Relaxed structures: Fm-3m Cu(111) on Pnma SnSe(100)

13 cells of Cu(111) on 4 of SnSe(100), with [13-4] along [001]; the film is strained by +4.4% and +1.3% in the plane and −1.8% along its normal. The learned potential PET-MAD placed the film on the substrate, for up to three pairs of terminations. DFT then relaxed up to 6 Å on each side of the interface, with the rest of the substrate held and the rest of the film rigid, and the same atoms of each slab alone.

The interface (Cu78Se32Sn32), relaxed in r2SCAN+rVV10:
142
Lattice="0 9.2161 0 -8.2244 -4.6081 0 0 0 46.08" pbc="T T F"
Sn -5.156 -0.482 6.755
Sn -1.044 -0.482 6.755
Sn -5.156 4.126 6.755
Sn -1.044 4.126 6.755
Se -7.212 -2.338 7.06
Se -7.212 2.27 7.06
Se -3.1 2.27 7.06
Se -3.1 6.878 7.06
Se -5.158 -0.033 9.457
Se -1.046 -0.033 9.457
Se -5.158 4.575 9.457
Se -1.046 4.575 9.457
Sn -7.215 -2.798 9.759
Sn -7.215 1.81 9.759
Sn -3.103 1.81 9.759
Sn -3.103 6.418 9.759
Sn -5.14 -1.739 12.519
Sn -5.14 2.869 12.519
Sn -1.028 2.869 12.519
Sn -1.028 7.477 12.519
Se -7.196 0.089 12.854
Se -3.084 0.089 12.854
Se -7.196 4.697 12.854
Se -3.084 4.697 12.854
Se -5.14 -2.216 15.244
Se -5.14 2.393 15.244
Se -1.028 2.393 15.244
Se -1.028 7.001 15.244
Sn -7.196 0.565 15.579
Sn -3.084 0.565 15.579
Sn -7.196 5.173 15.579
Sn -3.084 5.173 15.579
Sn -5.14 -0.565 18.262
Sn -1.028 -0.565 18.262
Sn -5.14 4.043 18.262
Sn -1.028 4.043 18.262
Se -7.196 -2.393 18.597
Se -7.196 2.215 18.597
Se -3.084 2.216 18.597
Se -3.084 6.824 18.597
Se -5.14 -0.089 20.987
Se -1.028 -0.089 20.987
Se -5.14 4.52 20.987
Se -1.028 4.519 20.987
Sn -7.196 -2.869 21.322
Sn -7.196 1.739 21.322
Sn -3.084 1.739 21.322
Sn -3.084 6.347 21.322
Sn -1.045 2.95 23.926
Sn -5.152 -1.69 23.977
Sn -5.128 2.888 23.998
Sn -1.047 7.506 23.966
Se -3.09 0.112 24.243
Se -7.181 4.697 24.211
Se -3.094 4.742 24.242
Se -7.188 0.135 24.268
Se -1.059 2.388 26.737
Se -5.148 -2.143 26.84
Se -1.015 7.133 26.824
Se -5.131 2.382 26.859
Sn -7.237 5.155 26.95
Sn -3.051 0.45 27.03
Sn -7.23 0.531 27.063
Sn -3.056 5.171 27.064
Cu -6.425 -1.477 29.331
Cu -0.771 2.42 29.316
Cu -5.183 3.462 29.297
Cu -3.913 -0.747 29.382
Cu -1.418 -0.051 29.43
Cu -5.837 1.012 29.426
Cu -7.746 2.78 29.394
Cu -2.65 4.2 29.444
Cu -4.558 5.978 29.37
Cu -1.989 6.673 29.367
Cu -7.1 -3.97 29.488
Cu -3.292 1.713 29.47
Cu -0.114 4.884 29.452
Cu -5.997 -2.922 31.395
Cu -7.888 -1.2 31.364
Cu -5.364 -0.454 31.376
Cu -2.848 0.247 31.428
Cu -0.331 0.971 31.406
Cu -7.27 1.334 31.416
Cu -4.747 2.038 31.407
Cu -2.19 2.745 31.394
Cu -6.621 3.775 31.386
Cu -4.145 4.501 31.367
Cu -1.561 5.226 31.407
Cu -3.456 6.988 31.362
Cu -0.943 7.703 31.399
Cu -7.464 -2.619 33.402
Cu -4.929 -1.907 33.388
Cu -2.41 -1.21 33.401
Cu -6.837 -0.144 33.386
Cu -4.313 0.572 33.404
Cu -1.776 1.285 33.41
Cu -6.199 2.346 33.413
Cu -3.67 3.061 33.395
Cu -1.13 3.762 33.394
Cu -8.095 4.119 33.396
Cu -5.574 4.827 33.397
Cu -3.046 5.528 33.384
Cu -0.51 6.247 33.408
Cu -6.401 -1.577 35.411
Cu -3.87 -0.868 35.411
Cu -1.34 -0.16 35.411
Cu -5.769 0.904 35.411
Cu -3.238 1.613 35.411
Cu -0.707 2.322 35.411
Cu -7.666 2.676 35.411
Cu -5.136 3.385 35.411
Cu -2.605 4.094 35.411
Cu -0.075 4.803 35.411
Cu -7.034 5.158 35.411
Cu -4.503 5.867 35.411
Cu -1.973 6.575 35.411
Cu -5.961 -3.008 37.409
Cu -7.859 -1.235 37.409
Cu -5.328 -0.526 37.409
Cu -2.798 0.183 37.409
Cu -0.267 0.892 37.409
Cu -7.226 1.246 37.409
Cu -4.696 1.955 37.409
Cu -2.165 2.664 37.409
Cu -6.594 3.727 37.409
Cu -4.063 4.436 37.409
Cu -1.533 5.145 37.409
Cu -3.43 6.918 37.409
Cu -0.9 7.626 37.409
Cu -7.419 -2.671 39.391
Cu -4.888 -1.962 39.391
Cu -2.358 -1.253 39.391
Cu -6.786 -0.189 39.391
Cu -4.256 0.52 39.391
Cu -1.725 1.229 39.391
Cu -6.154 2.292 39.391
Cu -3.623 3.001 39.391
Cu -1.092 3.71 39.391
Cu -8.052 4.064 39.391
Cu -5.521 4.773 39.391
Cu -2.99 5.482 39.391
Cu -0.46 6.191 39.391

The strained slab of Fm-3m Cu(111) alone (Cu78), relaxed in r2SCAN+rVV10:
78
Lattice="0 9.2161 0 -8.2244 -4.6081 0 0 0 23.04" pbc="T T F"
Cu -7.091 -3.973 6.541
Cu -6.457 -1.493 6.541
Cu -3.927 -0.783 6.542
Cu -1.399 -0.074 6.542
Cu -5.827 0.989 6.542
Cu -3.296 1.698 6.542
Cu -0.766 2.406 6.542
Cu -7.726 2.761 6.543
Cu -5.193 3.47 6.542
Cu -2.662 4.179 6.542
Cu -0.132 4.888 6.541
Cu -4.561 5.951 6.542
Cu -2.027 6.66 6.542
Cu -6.013 -2.934 8.527
Cu -7.91 -1.162 8.526
Cu -5.379 -0.452 8.526
Cu -2.851 0.258 8.527
Cu -0.32 0.965 8.527
Cu -7.279 1.319 8.526
Cu -4.748 2.029 8.527
Cu -2.217 2.738 8.527
Cu -6.646 3.801 8.526
Cu -4.115 4.509 8.527
Cu -1.584 5.219 8.526
Cu -3.48 6.99 8.526
Cu -0.952 7.702 8.528
Cu -7.465 -2.604 10.524
Cu -4.933 -1.895 10.523
Cu -2.404 -1.186 10.524
Cu -6.832 -0.122 10.523
Cu -4.302 0.587 10.525
Cu -1.771 1.296 10.524
Cu -6.2 2.359 10.524
Cu -3.667 3.068 10.524
Cu -1.137 3.777 10.524
Cu -8.097 4.132 10.524
Cu -5.567 4.84 10.524
Cu -3.036 5.548 10.524
Cu -0.506 6.258 10.524
Cu -6.385 -1.564 12.52
Cu -3.854 -0.855 12.52
Cu -1.324 -0.146 12.52
Cu -5.752 0.917 12.52
Cu -3.222 1.626 12.52
Cu -0.691 2.335 12.52
Cu -7.65 2.689 12.52
Cu -5.12 3.398 12.52
Cu -2.589 4.107 12.52
Cu -0.058 4.816 12.52
Cu -7.017 5.171 12.52
Cu -4.487 5.88 12.52
Cu -1.956 6.588 12.52
Cu -5.945 -2.995 14.517
Cu -7.843 -1.222 14.517
Cu -5.312 -0.513 14.517
Cu -2.782 0.196 14.517
Cu -0.251 0.905 14.517
Cu -7.21 1.259 14.517
Cu -4.679 1.968 14.517
Cu -2.149 2.677 14.517
Cu -6.577 3.74 14.517
Cu -4.047 4.449 14.517
Cu -1.516 5.158 14.517
Cu -3.414 6.931 14.517
Cu -0.884 7.639 14.517
Cu -7.403 -2.658 16.499
Cu -4.872 -1.949 16.499
Cu -2.341 -1.24 16.499
Cu -6.77 -0.176 16.499
Cu -4.239 0.533 16.499
Cu -1.709 1.242 16.499
Cu -6.137 2.305 16.499
Cu -3.607 3.014 16.499
Cu -1.076 3.723 16.499
Cu -8.035 4.077 16.499
Cu -5.505 4.786 16.499
Cu -2.974 5.495 16.499
Cu -0.443 6.204 16.499
